Relaxed structures: La3Au on amorphous HfO2

The learned potential PET-MAD made the oxide and the electrode by melting and quenching. DFT then relaxed the atoms toward forces of 0.1 eV/Å.

A periodic stack of oxide and electrode (Au10Hf42La28O84), relaxed in r2SCAN:
164
Lattice="10.5 0 0 0 10.5 0 0 0 25.716" pbc="T T T"
O 9.682 7.884 0.012
O 3.25 1.643 0.116
Hf 1.242 3.903 0.102
O 3.243 4.572 0.119
O 5.87 4.064 0.18
O 7.602 9.281 0.174
O 4.873 9.618 0.231
O 8.094 5.794 0.374
Hf 1.642 0.387 0.629
O 9.992 0.551 0.595
Hf 4.782 5.867 0.694
Hf 8.111 3.847 0.776
O 3.349 7.374 0.895
Hf 0.957 7.41 1.034
O 5.812 1.534 1.304
Hf 4.118 2.967 1.405
O 10.056 3.232 1.383
Hf 8.094 7.605 1.4
O 5.955 7.314 1.632
O 2.127 3.404 2.035
O 2.903 9.917 2.02
Hf 4.584 8.829 2.144
O 4.677 4.813 2.411
O 1.175 0.929 2.54
Hf 9.773 1.463 2.463
O 7.829 3.022 2.598
O 1.082 5.972 2.624
O 0.606 8.614 2.62
O 8.164 0.486 3.125
Hf 6.383 1.582 3.265
O 8.199 8.308 3.32
O 5.554 10.153 3.29
O 4.474 2.464 3.355
O 8.1 5.814 3.361
Hf 10.104 7.058 3.691
Hf 1.274 4.182 3.764
Hf 1.793 9.797 3.771
O 10.06 2.755 4.045
O 3.764 8.399 3.963
Hf 4.697 4.34 4.391
O 10.394 0.061 4.546
Hf 8.498 4.08 4.465
O 6.505 3.356 4.69
O 2.825 5.124 4.691
O 10.277 5.192 4.707
O 5.279 6.216 4.898
Hf 7.223 6.907 4.902
Hf 8.328 9.821 4.867
O 3.14 0.275 4.966
O 1.443 8.031 5.092
O 6.71 0.777 5.231
Hf 4.976 9.849 5.35
O 1.602 2.787 5.397
Hf 3.211 7.044 5.437
O 9.175 7.907 5.49
O 6.674 8.729 5.548
Hf 10.34 1.665 5.975
O 7.838 5.392 5.983
O 8.574 2.824 6.202
O 4.401 3.269 6.218
Hf 2.95 1.711 6.407
Hf 6.254 2.323 6.562
O 4.164 8.445 6.556
O 9.06 0.053 6.7
O 4.851 0.765 6.914
O 1.286 0.607 6.986
La 0.229 8.722 7.131
La 8.88 4.586 7.947
La 3.65 4.405 8.592
La 4.096 7.909 8.831
La 8.633 0.947 9.016
Au 6.452 3.15 9.186
La 4.566 0.782 9.4
La 1.355 1.187 9.441
Au 9.479 6.812 9.834
La 6.493 5.756 10.914
La 0.632 4.349 11.068
La 1.249 8.2 11.137
Au 3.47 6.015 11.239
La 7.906 8.937 11.357
La 8.086 2.549 11.844
La 4.092 2.73 12.08
La 0.632 0.662 12.919
La 4.263 9.082 12.95
Au 6.879 0.015 13.552
La 9.25 6.138 13.822
La 2.353 5.934 14.052
La 5.987 6.217 14.345
Au 1.177 8.637 14.678
Au 3.099 3.154 14.8
La 10.18 3.287 14.84
La 6.355 2.447 15.041
La 9.033 9.844 15.729
La 2.235 0.75 16.286
La 5.511 9.749 16.438
Au 7.775 4.508 16.543
Au 1.365 4.62 16.959
La 3.189 7.623 17.072
Au 6.486 6.988 17.424
La 4.386 4.115 17.477
La 9.645 6.723 17.566
Au 6.962 1.513 17.851
O 9.601 9.134 18.131
O 1.46 0.806 18.649
La 9.808 2.424 18.62
O 1.48 7.639 18.725
O 3.644 5.931 19.176
La 7.365 9.379 19.336
Hf 0.679 9.504 19.3
O 3.95 2.709 19.362
Hf 1.633 5.696 19.509
O 10.124 6.192 19.911
Hf 5.498 6.282 19.859
O 1.302 3.34 20.019
O 6.172 4.267 20.103
Hf 2.519 1.642 20.246
Hf 5.712 2.142 20.25
O 9.749 0.406 20.259
O 9.306 3.571 20.543
O 5.455 8.137 20.858
O 0.389 8.507 21.035
O 2.453 9.96 20.968
O 6.374 0.252 21.204
O 7.392 6.443 21.154
Hf 7.749 4.382 21.42
O 1.869 5.336 21.529
Hf 9.379 7.214 21.493
O 4.155 1.434 21.623
Hf 4.56 9.87 21.63
Hf 8.37 0.749 21.686
Hf 0.499 3.666 21.873
O 4.661 5.892 21.87
O 8.406 9.09 21.909
O 1.746 2.011 22.143
O 6.921 2.6 22.082
O 9.531 5.29 22.47
O 9.589 2.217 22.64
Hf 1.337 9.131 22.699
Hf 6.086 7.058 22.774
Hf 3.11 5.487 23.101
O 2.579 7.544 23.244
O 6.921 4.946 23.283
O 10.346 7.632 23.306
O 5.289 8.884 23.334
O 4.191 3.638 23.383
O 3.052 10.216 23.5
Hf 3.137 1.845 23.629
O 10.444 10.296 23.61
O 1.625 4.128 23.718
O 7.876 7.278 23.78
O 7.951 0.371 23.853
Hf 6.066 3.265 23.92
O 5.236 1.366 24.109
Hf 8.859 9.04 24.148
Hf 9.433 5.968 24.442
O 4.746 6.598 24.437
Hf 9.584 1.691 24.534
Hf 3.702 8.498 24.718
O 9.542 3.908 24.846
O 1.11 1.958 24.917
O 7.643 2.293 25.268
Hf 6.383 0.393 25.43
O 0.702 5.826 25.504
O 1.741 9.055 25.471

A periodic stack of oxide and electrode (Au10Hf42La28O84), relaxed in r2SCAN:
164
Lattice="10.5 0 0 0 10.5 0 0 0 26.196" pbc="T T T"
Hf 5.62 1.579 0.069
Hf 8.258 9.181 0.264
Hf 5.505 6.529 0.437
O 1.827 0.068 0.503
O 9.708 7.717 0.467
O 1.463 5.086 0.768
O 4.387 0.098 0.924
O 1.699 7.819 0.973
O 7.091 0.477 1.19
O 9.519 4.529 1.267
O 7.055 5.35 1.308
O 6.734 8.265 1.268
O 10.47 1.956 1.518
O 2.72 2.815 1.483
O 5.43 2.767 1.646
O 4.23 8.146 1.616
O 4.07 5.586 1.661
O 9.505 9.866 1.862
Hf 0.841 3.727 2.121
Hf 2.616 0.742 2.331
Hf 0.199 8.226 2.44
Hf 5.644 9.639 2.42
Hf 8.613 1.081 2.516
Hf 4.331 3.867 2.838
Hf 8.336 5.064 2.85
O 9.116 6.907 3.139
O 1.583 9.675 3.112
O 8.171 3.012 3.245
Hf 3.613 6.999 3.248
O 1.503 6.797 3.377
O 4.255 0.413 3.465
O 2.369 4.162 3.6
O 7.305 10.348 3.615
O 10.321 4.465 3.692
O 5.097 5.587 3.889
O 1.763 1.549 4.024
O 4.843 8.503 4.043
O 9.575 1.136 4.356
O 10.015 8.829 4.448
O 4.492 3.219 4.742
O 8.244 5.144 4.983
Hf 1.377 5.397 4.973
Hf 0.774 10.407 5.057
Hf 9.138 3.201 5.152
O 3.129 6.585 5.246
Hf 9.082 7.138 5.199
Hf 4.219 9.968 5.432
Hf 8.121 10.383 5.515
Hf 2.605 2.571 5.57
Hf 4.648 5.127 5.846
O 0.526 3.49 5.881
O 2.341 9.478 5.942
O 7.783 8.36 5.999
O 7.836 1.966 6.099
O 0.227 6.554 6.144
O 6.131 10.475 6.127
O 2.759 4.491 6.432
O 4.011 1.328 6.466
O 9.858 10.271 6.615
Hf 5.985 1.93 7.016
O 5.75 3.919 7.031
O 4.953 6.469 7.348
La 2.629 7.466 7.514
La 6.14 8.536 7.773
La 1.176 3.549 8.342
La 2.952 0.592 8.61
La 9.528 10.137 8.929
La 5.646 4.951 9.202
Au 5.819 1.937 9.634
La 9.808 6.246 9.852
Au 2.509 5.641 10.128
Au 7.283 7.746 10.374
Au 1.158 8.629 10.42
La 8.742 2.78 10.839
La 3.895 7.958 11.461
La 0.949 1.21 11.649
La 3.482 2.984 11.563
La 6.534 10.42 11.582
Au 6.355 3.319 12.453
La 9.532 8.603 12.834
La 7.242 6.247 12.926
La 0.884 5.195 12.955
Au 3.693 0.152 13.096
La 9.093 1.021 14.592
La 4.115 5.171 14.627
La 1.967 8.662 14.552
La 5.616 1.668 14.825
La 8.606 4.307 14.833
La 1.868 2.169 14.964
La 5.622 8.458 15.292
Au 1.171 5.125 16.071
Au 6.533 5.829 16.545
Au 0.35 10.121 16.648
La 9.564 7.208 16.863
Au 7.634 2.542 17.027
La 3.591 0.188 17.382
La 0.262 2.776 17.958
La 2.65 7.09 18.137
La 7.658 10.209 18.103
La 4.92 3.643 18.233
O 0.213 7.559 19.013
Hf 6.335 6.825 19.075
Hf 0.695 9.638 19.252
O 2.748 9.345 19.376
O 4.475 0.944 19.849
O 9.359 3.088 19.868
O 6.458 8.846 19.887
O 8.02 6.094 19.964
O 4.456 7.316 19.988
O 0.779 1.085 20.14
O 3.348 3.735 20.059
O 9.308 9.745 20.129
O 7.504 0.888 20.346
O 6.463 3.465 20.359
Hf 2.667 1.904 20.605
O 1.958 6.146 20.644
Hf 4.407 9.294 20.645
Hf 9.41 1.349 20.931
Hf 8.17 4.362 20.939
Hf 3.83 5.525 20.857
Hf 0.127 6.899 20.899
Hf 5.842 1.766 21.239
Hf 7.749 9.289 21.427
O 0.989 8.596 21.488
O 2.803 0.223 21.872
O 10.075 5.155 21.916
O 5.808 10.277 22.037
O 9.071 7.754 22.095
O 4.105 2.306 22.187
O 1.545 2.724 22.345
O 9.142 2.735 22.445
O 3.898 8.442 22.446
O 6.554 7.902 22.547
O 8.598 0.227 22.625
O 4.539 5.112 22.62
O 7.357 5.02 22.736
O 6.547 2.488 23.02
Hf 2.078 9.18 23.004
Hf 0.29 3.894 23.351
Hf 7.988 6.815 23.503
Hf 2.929 1.536 23.635
Hf 5.711 4.246 23.858
Hf 5.551 9.168 23.851
O 1.153 0.306 23.993
Hf 8.106 1.616 24.023
O 1.619 5.111 24.442
O 3.669 10.195 24.42
O 6.432 0.352 24.741
O 9.515 5.782 24.718
O 1.818 8.012 24.677
O 7.554 8.367 24.773
O 4.291 2.585 24.948
O 9.607 2.974 24.913
O 1.706 2.596 25.011
O 6.82 5.75 25.03
O 4.758 7.957 25.311
O 9.113 0.35 25.444
O 4.517 5.106 25.406
O 7.063 2.974 25.497
Hf 0.421 1.154 25.742
Hf 0.751 6.645 25.732
Hf 2.864 4.101 25.825
Hf 8.31 4.542 25.889
Hf 3.124 8.97 26.19
